Relaxed structures from a DFT study of Cr on Ag's site at the top of the slip by 1/6[11-2] on (111) in Ag (Fm-3m)

They can include metastable forms and reference structures, such as a clean host or a free molecule. Learned potentials proposed many of the starting structures, and made any amorphous part.

A guest at one site (Ag107Cr, net moment 4.4 μB), relaxed in r2SCAN with the slip held:
108
Lattice="8.7081 -5.0276 0 0 10.0552 0 0.7547 0.4357 21.4072" pbc="T T T"
Ag 5.805 -1.676 1.143
Ag 8.712 -1.683 1.143
Cr 1.451 0.838 1.143
Ag 4.346 0.838 1.143
Ag 7.257 0.838 1.143
Ag 2.899 3.345 1.143
Ag 5.805 3.352 1.143
Ag 8.712 3.359 1.143
Ag 1.451 5.866 1.143
Ag 4.354 5.866 1.143
Ag 7.265 5.865 1.143
Ag 2.899 8.386 1.143
Ag 8.711 -3.354 3.508
Ag 4.352 -0.837 3.512
Ag 7.255 -0.838 3.514
Ag 2.9 1.674 3.509
Ag 5.806 1.677 3.513
Ag 8.709 1.675 3.513
Ag 1.451 4.187 3.512
Ag 4.355 4.19 3.513
Ag 7.259 4.191 3.513
Ag 2.902 6.702 3.514
Ag 5.805 6.705 3.513
Ag 1.451 9.221 3.508
Ag 7.256 -2.513 5.885
Ag 2.902 0 5.884
Ag 5.804 0 5.884
Ag 8.708 -0.001 5.884
Ag 1.451 2.514 5.884
Ag 4.355 2.514 5.885
Ag 7.258 2.514 5.884
Ag 2.903 5.027 5.884
Ag 5.806 5.028 5.884
Ag 8.709 5.028 5.884
Ag 1.451 7.54 5.885
Ag 4.353 7.542 5.884
Ag 5.805 -1.675 8.256
Ag 8.708 -1.676 8.255
Ag 1.451 0.838 8.255
Ag 4.354 0.838 8.255
Ag 7.257 0.838 8.256
Ag 2.903 3.351 8.255
Ag 5.806 3.352 8.256
Ag 8.708 3.352 8.255
Ag 1.451 5.865 8.256
Ag 4.354 5.865 8.256
Ag 7.257 5.866 8.255
Ag 2.903 8.379 8.255
Ag 6.56 -2.916 10.695
Ag 2.206 -0.402 10.695
Ag 5.108 -0.402 10.696
Ag 8.011 -0.402 10.696
Ag 0.755 2.112 10.695
Ag 3.658 2.112 10.695
Ag 6.56 2.112 10.696
Ag 2.206 4.625 10.696
Ag 5.109 4.626 10.696
Ag 8.011 4.625 10.695
Ag 0.755 7.139 10.695
Ag 3.657 7.139 10.696
Ag 5.109 -2.078 13.067
Ag 8.012 -2.079 13.067
Ag 0.754 0.436 13.067
Ag 3.657 0.436 13.068
Ag 6.56 0.436 13.067
Ag 2.206 2.949 13.068
Ag 5.109 2.949 13.067
Ag 8.012 2.95 13.067
Ag 0.755 5.463 13.067
Ag 3.657 5.463 13.067
Ag 6.56 5.463 13.067
Ag 2.206 7.978 13.067
Ag 8.012 -3.754 15.439
Ag 3.658 -1.24 15.438
Ag 6.561 -1.241 15.437
Ag 2.206 1.274 15.438
Ag 5.109 1.274 15.439
Ag 8.012 1.274 15.438
Ag 0.755 3.788 15.438
Ag 3.657 3.787 15.439
Ag 6.559 3.787 15.437
Ag 2.206 6.302 15.437
Ag 5.109 6.301 15.438
Ag 0.755 8.815 15.439
Ag 6.561 -2.916 17.81
Ag 2.206 -0.402 17.809
Ag 5.11 -0.403 17.808
Ag 8.012 -0.403 17.81
Ag 0.755 2.112 17.809
Ag 3.657 2.111 17.809
Ag 6.559 2.111 17.81
Ag 2.206 4.627 17.808
Ag 5.108 4.625 17.81
Ag 8.01 4.625 17.809
Ag 0.755 7.14 17.81
Ag 3.657 7.14 17.81
Ag 5.11 -2.078 20.18
Ag 8.014 -2.079 20.181
Ag 0.758 0.438 20.185
Ag 3.654 0.438 20.185
Ag 6.561 0.435 20.18
Ag 2.206 2.946 20.185
Ag 5.107 2.948 20.181
Ag 8.01 2.949 20.18
Ag 0.755 5.465 20.18
Ag 3.657 5.465 20.18
Ag 6.559 5.462 20.18
Ag 2.206 7.98 20.181

A guest at one site (Ag107Cr, net moment 4.5 μB), relaxed in r2SCAN with the slip held:
108
Lattice="8.7081 -5.0276 0 0 10.0552 0 0.7547 0.4357 21.4072" pbc="T T T"
Ag 5.806 -1.676 1.143
Ag 8.708 -1.676 1.144
Ag 1.451 0.838 1.144
Ag 4.354 0.838 1.144
Ag 7.257 0.838 1.144
Ag 2.903 3.352 1.144
Ag 5.805 3.351 1.143
Ag 8.708 3.352 1.144
Ag 1.451 5.866 1.143
Ag 4.354 5.866 1.144
Ag 7.257 5.865 1.144
Ag 2.903 8.379 1.144
Ag 8.708 -3.352 3.515
Ag 4.355 -0.839 3.514
Ag 7.258 -0.839 3.515
Ag 2.902 1.676 3.514
Ag 5.804 1.675 3.515
Ag 8.708 1.677 3.515
Ag 1.451 4.191 3.514
Ag 4.353 4.189 3.515
Ag 7.256 4.189 3.515
Ag 2.903 6.705 3.515
Ag 5.806 6.703 3.515
Ag 1.451 9.218 3.515
Ag 7.26 -2.515 5.887
Ag 2.899 0.002 5.891
Ag 5.807 -0.002 5.884
Ag 8.709 0.001 5.885
Ag 1.451 2.509 5.891
Ag 4.351 2.512 5.886
Ag 7.254 2.513 5.884
Ag 2.902 5.03 5.884
Ag 5.803 5.026 5.884
Ag 8.712 5.03 5.893
Ag 1.452 7.545 5.887
Ag 4.356 7.542 5.885
Ag 5.806 -1.677 8.256
Ag 8.714 -1.683 8.258
Cr 1.452 0.838 8.265
Ag 4.349 0.835 8.254
Ag 7.257 0.837 8.256
Ag 2.898 3.348 8.254
Ag 5.804 3.351 8.256
Ag 8.711 3.356 8.254
Ag 1.451 5.867 8.256
Ag 4.353 5.866 8.256
Ag 7.262 5.865 8.254
Ag 2.899 8.388 8.258
Ag 6.562 -2.915 10.695
Ag 2.206 -0.404 10.694
Ag 5.108 -0.403 10.695
Ag 8.01 -0.399 10.695
Ag 0.753 2.112 10.694
Ag 3.647 2.106 10.686
Ag 6.559 2.113 10.695
Ag 2.205 4.626 10.695
Ag 5.109 4.624 10.695
Ag 8.021 4.631 10.687
Ag 0.757 7.14 10.695
Ag 3.659 7.137 10.695
Ag 5.109 -2.079 13.066
Ag 8.01 -2.076 13.07
Ag 0.755 0.436 13.067
Ag 3.658 0.436 13.068
Ag 6.559 0.436 13.066
Ag 5.107 2.948 13.061
Ag 2.206 2.95 13.068
Ag 8.012 2.951 13.065
Ag 0.754 5.464 13.066
Ag 3.657 5.462 13.066
Ag 6.561 5.463 13.065
Ag 2.208 7.975 13.07
Ag 8.011 -3.754 15.437
Ag 3.658 -1.24 15.438
Ag 6.559 -1.24 15.438
Ag 2.206 1.274 15.437
Ag 5.109 1.275 15.437
Ag 8.011 1.274 15.437
Ag 0.755 3.788 15.438
Ag 3.659 3.787 15.437
Ag 6.559 3.787 15.435
Ag 2.206 6.3 15.438
Ag 5.109 6.301 15.437
Ag 0.755 8.815 15.437
Ag 6.56 -2.916 17.808
Ag 2.206 -0.402 17.808
Ag 5.108 -0.402 17.809
Ag 8.011 -0.402 17.809
Ag 0.755 2.112 17.808
Ag 3.658 2.112 17.808
Ag 6.56 2.112 17.809
Ag 2.206 4.625 17.809
Ag 5.109 4.625 17.809
Ag 8.011 4.625 17.807
Ag 0.755 7.139 17.808
Ag 3.657 7.139 17.809
Ag 5.109 -2.078 20.18
Ag 8.012 -2.079 20.18
Ag 0.754 0.436 20.179
Ag 3.657 0.436 20.18
Ag 6.56 0.436 20.18
Ag 2.206 2.949 20.18
Ag 5.109 2.95 20.18
Ag 8.011 2.95 20.18
Ag 0.755 5.463 20.18
Ag 3.657 5.463 20.18
Ag 6.56 5.463 20.18
Ag 2.206 7.978 20.18

A guest at one site (Ag107Cr, net moment 4.4 μB), relaxed in r2SCAN with the slip held:
108
Lattice="8.7081 -5.0276 0 0 10.0552 0 0.7547 0.4357 21.4072" pbc="T T T"
Ag 5.805 -1.675 1.144
Ag 8.709 -1.676 1.144
Ag 1.45 0.837 1.143
Ag 4.354 0.838 1.144
Ag 7.258 0.837 1.143
Ag 2.903 3.352 1.144
Ag 5.805 3.351 1.143
Ag 8.707 3.351 1.144
Ag 1.452 5.865 1.144
Ag 4.354 5.867 1.143
Ag 7.256 5.865 1.144
Ag 2.903 8.38 1.144
Ag 8.707 -3.353 3.515
Ag 4.354 -0.835 3.516
Ag 7.258 -0.838 3.515
Ag 2.906 1.678 3.52
Ag 5.802 1.678 3.52
Ag 8.709 1.675 3.515
Ag 1.454 4.188 3.516
Ag 4.354 4.186 3.52
Ag 7.255 4.188 3.516
Ag 2.903 6.705 3.515
Ag 5.805 6.705 3.515
Ag 1.45 9.217 3.515
Ag 7.257 -2.514 5.885
Ag 2.906 0.007 5.885
Ag 5.801 0.007 5.885
Ag 8.708 0 5.885
Ag 1.459 2.513 5.885
Cr 4.355 2.514 5.886
Ag 7.249 2.514 5.885
Ag 2.907 5.021 5.885
Ag 5.802 5.021 5.885
Ag 8.708 5.028 5.885
Ag 1.452 7.541 5.885
Ag 4.354 7.541 5.885
Ag 5.804 -1.677 8.256
Ag 8.707 -1.675 8.255
Ag 1.453 0.839 8.255
Ag 4.353 0.842 8.251
Ag 7.254 0.839 8.255
Ag 2.906 3.349 8.251
Ag 5.804 3.351 8.25
Ag 8.71 3.352 8.255
Ag 1.45 5.865 8.256
Ag 4.354 5.863 8.255
Ag 7.258 5.867 8.255
Ag 2.903 8.378 8.255
Ag 6.56 -2.917 10.695
Ag 2.207 -0.403 10.695
Ag 5.109 -0.403 10.696
Ag 8.011 -0.402 10.693
Ag 0.755 2.112 10.695
Ag 3.657 2.111 10.694
Ag 6.56 2.112 10.696
Ag 2.206 4.626 10.696
Ag 5.109 4.625 10.696
Ag 8.012 4.625 10.694
Ag 0.754 7.139 10.695
Ag 3.657 7.139 10.693
Ag 5.109 -2.079 13.067
Ag 8.011 -2.078 13.067
Ag 0.754 0.435 13.066
Ag 3.658 0.436 13.066
Ag 6.561 0.435 13.066
Ag 2.206 2.95 13.066
Ag 5.109 2.95 13.066
Ag 8.012 2.95 13.067
Ag 0.754 5.464 13.067
Ag 3.657 5.464 13.066
Ag 6.561 5.464 13.067
Ag 2.206 7.977 13.067
Ag 8.012 -3.754 15.438
Ag 3.658 -1.24 15.437
Ag 6.56 -1.24 15.438
Ag 2.206 1.274 15.437
Ag 5.109 1.274 15.437
Ag 8.011 1.274 15.438
Ag 0.755 3.788 15.437
Ag 3.658 3.787 15.437
Ag 6.56 3.788 15.437
Ag 2.206 6.301 15.438
Ag 5.109 6.301 15.438
Ag 0.755 8.815 15.438
Ag 6.56 -2.916 17.809
Ag 2.206 -0.402 17.809
Ag 5.108 -0.402 17.809
Ag 8.012 -0.402 17.809
Ag 0.755 2.112 17.809
Ag 3.657 2.111 17.808
Ag 6.56 2.112 17.81
Ag 2.206 4.625 17.809
Ag 5.109 4.625 17.81
Ag 8.011 4.625 17.809
Ag 0.755 7.139 17.809
Ag 3.658 7.139 17.809
Ag 5.109 -2.077 20.179
Ag 8.012 -2.078 20.18
Ag 0.754 0.435 20.179
Ag 3.657 0.436 20.181
Ag 6.56 0.436 20.18
Ag 2.206 2.949 20.181
Ag 5.109 2.949 20.18
Ag 8.011 2.95 20.18
Ag 0.755 5.463 20.179
Ag 3.657 5.464 20.18
Ag 6.56 5.463 20.18
Ag 2.206 7.977 20.18

A guest at one site (Ag107Cr, net moment 4.4 μB), relaxed in r2SCAN with the slip held:
108
Lattice="8.7081 -5.0276 0 0 10.0552 0 0.7547 0.4357 21.4072" pbc="T T T"
Ag 5.807 -1.676 1.144
Ag 8.71 -1.677 1.145
Ag 1.454 0.84 1.149
Ag 4.351 0.84 1.149
Ag 7.257 0.837 1.144
Ag 2.903 3.348 1.149
Ag 5.803 3.351 1.145
Ag 8.707 3.351 1.144
Ag 1.452 5.867 1.144
Ag 4.353 5.867 1.144
Ag 7.256 5.865 1.144
Ag 2.903 8.382 1.145
Ag 8.716 -3.352 3.514
Ag 4.35 -0.831 3.514
Ag 7.257 -0.838 3.514
Cr 2.903 1.676 3.514
Ag 5.797 1.676 3.514
Ag 8.708 1.676 3.514
Ag 1.455 4.183 3.514
Ag 4.35 4.183 3.514
Ag 7.257 4.19 3.514
Ag 2.903 6.703 3.514
Ag 5.805 6.704 3.514
Ag 1.455 9.224 3.514
Ag 7.256 -2.513 5.884
Ag 2.903 0.004 5.879
Ag 5.803 0.001 5.883
Ag 8.707 0 5.884
Ag 1.454 2.512 5.879
Ag 4.351 2.512 5.879
Ag 7.258 2.515 5.884
Ag 2.903 5.025 5.883
Ag 5.807 5.028 5.884
Ag 8.71 5.029 5.883
Ag 1.452 7.54 5.884
Ag 4.353 7.54 5.884
Ag 5.805 -1.675 8.255
Ag 8.707 -1.675 8.256
Ag 1.452 0.838 8.256
Ag 4.354 0.838 8.256
Ag 7.256 0.838 8.255
Ag 2.903 3.351 8.256
Ag 5.807 3.352 8.256
Ag 8.709 3.352 8.255
Ag 1.451 5.865 8.255
Ag 4.354 5.865 8.255
Ag 7.258 5.866 8.255
Ag 2.903 8.378 8.256
Ag 6.56 -2.916 10.695
Ag 2.206 -0.402 10.695
Ag 5.109 -0.403 10.695
Ag 8.011 -0.402 10.696
Ag 0.755 2.112 10.695
Ag 3.658 2.112 10.695
Ag 6.561 2.112 10.695
Ag 2.206 4.626 10.695
Ag 5.109 4.626 10.695
Ag 8.011 4.625 10.695
Ag 0.755 7.139 10.695
Ag 3.658 7.138 10.696
Ag 5.108 -2.078 13.067
Ag 8.011 -2.078 13.066
Ag 0.755 0.436 13.066
Ag 3.658 0.436 13.066
Ag 6.559 0.436 13.067
Ag 2.206 2.95 13.066
Ag 5.109 2.95 13.066
Ag 8.012 2.95 13.067
Ag 0.754 5.463 13.067
Ag 3.657 5.463 13.067
Ag 6.56 5.463 13.067
Ag 2.206 7.977 13.066
Ag 8.012 -3.754 15.438
Ag 3.657 -1.239 15.438
Ag 6.56 -1.24 15.438
Ag 2.206 1.273 15.437
Ag 5.109 1.274 15.438
Ag 8.011 1.274 15.438
Ag 0.755 3.787 15.438
Ag 3.657 3.787 15.438
Ag 6.56 3.787 15.438
Ag 2.206 6.301 15.438
Ag 5.109 6.301 15.438
Ag 0.755 8.815 15.438
Ag 6.56 -2.916 17.809
Ag 2.206 -0.402 17.81
Ag 5.109 -0.402 17.809
Ag 8.012 -0.403 17.808
Ag 0.755 2.111 17.81
Ag 3.657 2.112 17.809
Ag 6.56 2.112 17.81
Ag 2.206 4.626 17.809
Ag 5.109 4.625 17.81
Ag 8.011 4.625 17.809
Ag 0.755 7.139 17.809
Ag 3.657 7.14 17.808
Ag 5.109 -2.077 20.181
Ag 8.012 -2.078 20.181
Ag 0.754 0.435 20.179
Ag 3.658 0.436 20.18
Ag 6.561 0.435 20.179
Ag 2.206 2.95 20.18
Ag 5.108 2.949 20.18
Ag 8.011 2.949 20.181
Ag 0.755 5.463 20.181
Ag 3.657 5.465 20.179
Ag 6.559 5.463 20.181
Ag 2.206 7.978 20.181

A guest at one site (Ag107Cr, net moment 4.4 μB), relaxed in r2SCAN with the slip held:
108
Lattice="8.7081 -5.0276 0 0 10.0552 0 0.7547 0.4357 21.4072" pbc="T T T"
Ag 5.804 -1.676 1.142
Ag 8.708 -1.678 1.141
Ag 1.448 0.836 1.138
Ag 4.355 0.839 1.142
Ag 7.257 0.837 1.142
Ag 2.904 3.352 1.142
Ag 5.808 3.353 1.142
Ag 8.708 3.355 1.137
Ag 1.451 5.864 1.142
Ag 4.353 5.867 1.142
Ag 7.26 5.864 1.137
Ag 2.901 8.381 1.141
Ag 8.708 -3.352 3.514
Ag 4.353 -0.838 3.513
Ag 7.257 -0.839 3.513
Ag 2.904 1.676 3.514
Ag 5.806 1.676 3.513
Ag 8.708 1.675 3.515
Ag 1.451 4.189 3.513
Ag 4.355 4.19 3.513
Ag 7.257 4.19 3.514
Ag 2.902 6.704 3.513
Ag 5.804 6.704 3.515
Ag 1.451 9.217 3.514
Ag 7.257 -2.514 5.884
Ag 2.903 0 5.884
Ag 5.805 0 5.884
Ag 8.708 -0.001 5.885
Ag 1.452 2.514 5.884
Ag 4.355 2.514 5.885
Ag 7.257 2.514 5.884
Ag 2.903 5.028 5.884
Ag 5.805 5.028 5.884
Ag 8.708 5.028 5.884
Ag 1.451 7.541 5.884
Ag 4.353 7.542 5.885
Ag 5.805 -1.676 8.256
Ag 8.708 -1.676 8.256
Ag 1.452 0.838 8.256
Ag 4.354 0.838 8.256
Ag 7.257 0.838 8.256
Ag 2.903 3.352 8.256
Ag 5.806 3.352 8.256
Ag 8.708 3.352 8.255
Ag 1.451 5.865 8.256
Ag 4.354 5.866 8.256
Ag 7.257 5.865 8.255
Ag 2.902 8.38 8.256
Ag 6.56 -2.917 10.696
Ag 2.206 -0.402 10.697
Ag 5.109 -0.402 10.696
Ag 8.012 -0.402 10.695
Ag 0.755 2.111 10.697
Ag 3.657 2.112 10.696
Ag 6.56 2.112 10.696
Ag 2.206 4.625 10.696
Ag 5.109 4.625 10.696
Ag 8.011 4.625 10.696
Ag 0.754 7.14 10.696
Ag 3.658 7.139 10.695
Ag 5.109 -2.078 13.067
Ag 8.011 -2.078 13.068
Ag 0.755 0.436 13.068
Ag 3.657 0.436 13.068
Ag 6.56 0.436 13.068
Ag 2.206 2.95 13.068
Ag 5.108 2.949 13.067
Ag 8.011 2.95 13.068
Ag 0.755 5.464 13.067
Ag 3.657 5.463 13.068
Ag 6.56 5.463 13.068
Ag 2.206 7.977 13.068
Ag 8.012 -3.754 15.438
Ag 3.658 -1.241 15.437
Ag 6.561 -1.241 15.439
Ag 2.206 1.273 15.438
Ag 5.108 1.273 15.439
Ag 8.012 1.275 15.439
Ag 0.755 3.789 15.437
Ag 3.657 3.787 15.439
Ag 6.559 3.787 15.438
Ag 2.206 6.302 15.439
Ag 5.11 6.301 15.439
Ag 0.755 8.815 15.438
Ag 6.562 -2.917 17.81
Ag 2.203 -0.4 17.814
Ag 5.109 -0.403 17.81
Ag 8.012 -0.401 17.809
Ag 0.755 2.108 17.814
Ag 3.655 2.11 17.81
Ag 6.559 2.111 17.809
Ag 2.206 4.627 17.81
Ag 5.108 4.624 17.809
Ag 8.015 4.627 17.814
Ag 0.755 7.142 17.81
Ag 3.659 7.139 17.809
Ag 5.109 -2.078 20.18
Ag 8.015 -2.085 20.18
Cr 0.755 0.436 20.18
Ag 3.649 0.436 20.18
Ag 6.56 0.436 20.18
Ag 2.202 2.943 20.18
Ag 5.109 2.95 20.18
Ag 8.015 2.957 20.18
Ag 0.755 5.463 20.18
Ag 3.657 5.464 20.18
Ag 6.568 5.463 20.18
Ag 2.202 7.984 20.18
